Relaxed surfaces of Mo2CoB2 (Immm)

Miller indices refer to the conventional cell with roughly a = 3.2 Å, b = 4.5 Å, c = 7.1 Å. A slab's termination, or an adsorbate's site, needn't be the most stable one. Unless it was free, the lattice is the bulk crystal's, which may come from another functional.

A (112) slab (12 B, 6 Co and 12 Mo atoms), relaxed in r2SCAN:
30
Lattice="4.4907 0 0 -1.1859 5.3977 0 0 0 25.8905" pbc="T T F"
B -0.566 4.498 7.373
Mo 2.832 2.515 7.684
B 0.496 3.155 7.731
Co 0.619 1.101 7.79
Mo 1.708 5.072 7.956
B 1.79 1.076 9.41
Mo -0.594 4.522 9.642
Co 1.618 3.087 9.742
Mo 3.927 1.732 10.015
B 1.559 5.114 10.231
B 2.854 3.203 11.442
Mo 1.688 1.221 11.705
Co 2.765 5.214 11.894
Mo 0.54 3.798 12.115
B 3.826 1.834 12.337
B -0.488 5.283 13.553
Mo 2.799 3.319 13.775
Co 0.574 1.903 13.997
Mo 2.837 0.498 14.185
B 0.485 3.914 14.448
B 1.78 2.002 15.659
Mo -0.588 5.385 15.875
Co 1.721 4.03 16.149
Mo -0.558 2.595 16.249
B 2.735 0.643 16.48
Mo 1.63 2.045 17.935
Co 3.906 0.618 18.101
B 2.843 3.962 18.159
Mo 0.507 4.601 18.206
B 3.905 2.619 18.517

A (011) slab (16 B, 8 Co and 16 Mo atoms), relaxed in r2SCAN:
40
Lattice="4.4907 0 0 -2.2146 5.9056 0 0 0 29.863" pbc="T T F"
Co 1.666 0.636 7.47
B 0.4 1.811 8.451
Mo 2.745 2.695 8.481
B -0.736 4.792 8.451
Mo 1.617 5.684 8.479
Mo 0.524 3.559 9.924
Mo 1.613 0.602 10.024
B 3.936 1.476 9.958
B 2.825 4.435 9.988
Co 2.732 2.71 11.109
Co 1.614 5.662 11.112
B 2.613 0.983 12.247
B 1.511 3.934 12.224
Mo 0.464 1.859 12.253
Mo -0.645 4.808 12.251
B 1.663 0.624 13.816
Mo 2.707 2.701 13.794
B 0.567 3.58 13.801
Mo 1.601 5.651 13.788
Co 0.439 1.857 14.93
Co -0.664 4.795 14.933
B 0.326 0.122 16.047
Mo 2.665 1 16.075
B -0.792 3.071 16.062
Mo 1.558 3.951 16.069
Mo 0.419 1.843 17.612
B 2.755 2.717 17.639
Mo -0.689 4.792 17.61
B 1.652 5.669 17.616
Co 2.652 0.99 18.751
Co 1.534 3.941 18.754
Mo 0.376 0.143 19.839
B 1.44 2.216 19.875
Mo -0.749 3.093 19.939
B 0.329 5.176 19.905
Mo 2.648 0.968 21.384
B 0.511 1.859 21.412
Mo 1.521 3.956 21.382
B -0.626 4.841 21.412
Co 0.323 0.11 22.393

A (013) slab (12 B, 6 Co and 12 Mo atoms), relaxed in r2SCAN:
30
Lattice="3.1536 0 0 1.5768 7.6729 0 0 0 26.2814" pbc="T T F"
B 1.577 4.927 7.55
Mo 3.154 0.955 7.791
Co 3.154 3.714 7.874
Mo 3.154 6.357 8.124
B 1.577 2.446 8.449
B 1.577 0.822 9.377
Mo 1.577 4.582 9.809
Co 1.577 7.285 9.996
Mo 3.154 2.304 10.202
B 3.154 6.105 10.597
B 3.154 4.454 11.491
Mo 1.577 0.602 11.87
Co 1.577 3.254 12.087
Mo 1.577 5.927 12.32
B 3.154 2.085 12.72
B 3.154 0.422 13.561
Mo 3.154 4.252 13.962
Co 3.154 6.925 14.194
Mo 1.577 1.904 14.411
B 1.577 5.725 14.791
B 1.577 4.074 15.685
Mo 3.154 0.202 16.08
Co 3.154 2.894 16.285
Mo 3.154 5.598 16.472
B 1.577 1.685 16.905
B 1.577 0.06 17.833
Mo 1.577 3.822 18.157
Co 1.577 6.465 18.407
Mo 3.154 1.552 18.49
B 3.154 5.252 18.731

A (010) slab (24 B, 12 Co and 24 Mo atoms), relaxed in r2SCAN with the first 22 atoms held:
60
Lattice="6.3071 0 0 0 7.0799 0 0 0 28.195" pbc="T T F"
B 0 0 11.828
B 3.154 0 11.828
B 1.577 3.54 12.23
B 4.73 3.54 12.23
Co 1.577 0 13.164
Co 4.73 0 13.164
Mo 0 2.119 13.164
Mo 3.154 2.119 13.164
Mo 0 4.961 13.164
Mo 3.154 4.961 13.164
B 1.577 3.54 14.098
B 4.73 3.54 14.098
B 0 0 14.5
B 3.154 0 14.5
Mo 1.577 1.421 15.433
Mo 4.73 1.421 15.433
Co 0 3.54 15.433
Co 3.154 3.54 15.433
Mo 1.577 5.659 15.433
Mo 4.73 5.659 15.433
B 0 0 16.367
B 3.154 0 16.367
B 0 0 7.927
B 1.583 3.54 7.92
B 4.724 3.54 7.92
Co 1.737 0 8.625
Co 4.57 0 8.625
Mo 0 2.164 8.598
Mo 0 4.916 8.598
Mo 3.154 2.139 8.66
Mo 3.154 4.941 8.66
B 1.577 3.54 9.662
B 4.73 3.54 9.662
B 0 0 9.839
B 3.154 0 10.034
Mo 1.569 1.422 10.882
Mo 4.738 1.422 10.882
Co 0 3.54 10.905
Co 3.154 3.54 10.917
Mo 1.569 5.658 10.882
Mo 4.738 5.658 10.882
B 1.589 3.54 16.784
B 4.718 3.54 16.784
Co 1.613 0 17.696
Co 4.694 0 17.696
Mo 0 2.112 17.721
Mo 3.154 2.092 17.736
Mo 0 4.968 17.721
Mo 3.154 4.988 17.736
B 1.592 3.54 18.698
B 4.715 3.54 18.698
B 0 0 18.916
B 3.154 0 19.146
Mo 1.504 1.424 19.891
Mo 4.803 1.424 19.891
Co 0 3.54 19.904
Mo 1.504 5.656 19.891
Mo 4.803 5.656 19.891
Co 3.154 3.54 19.957
B 0 0 20.701
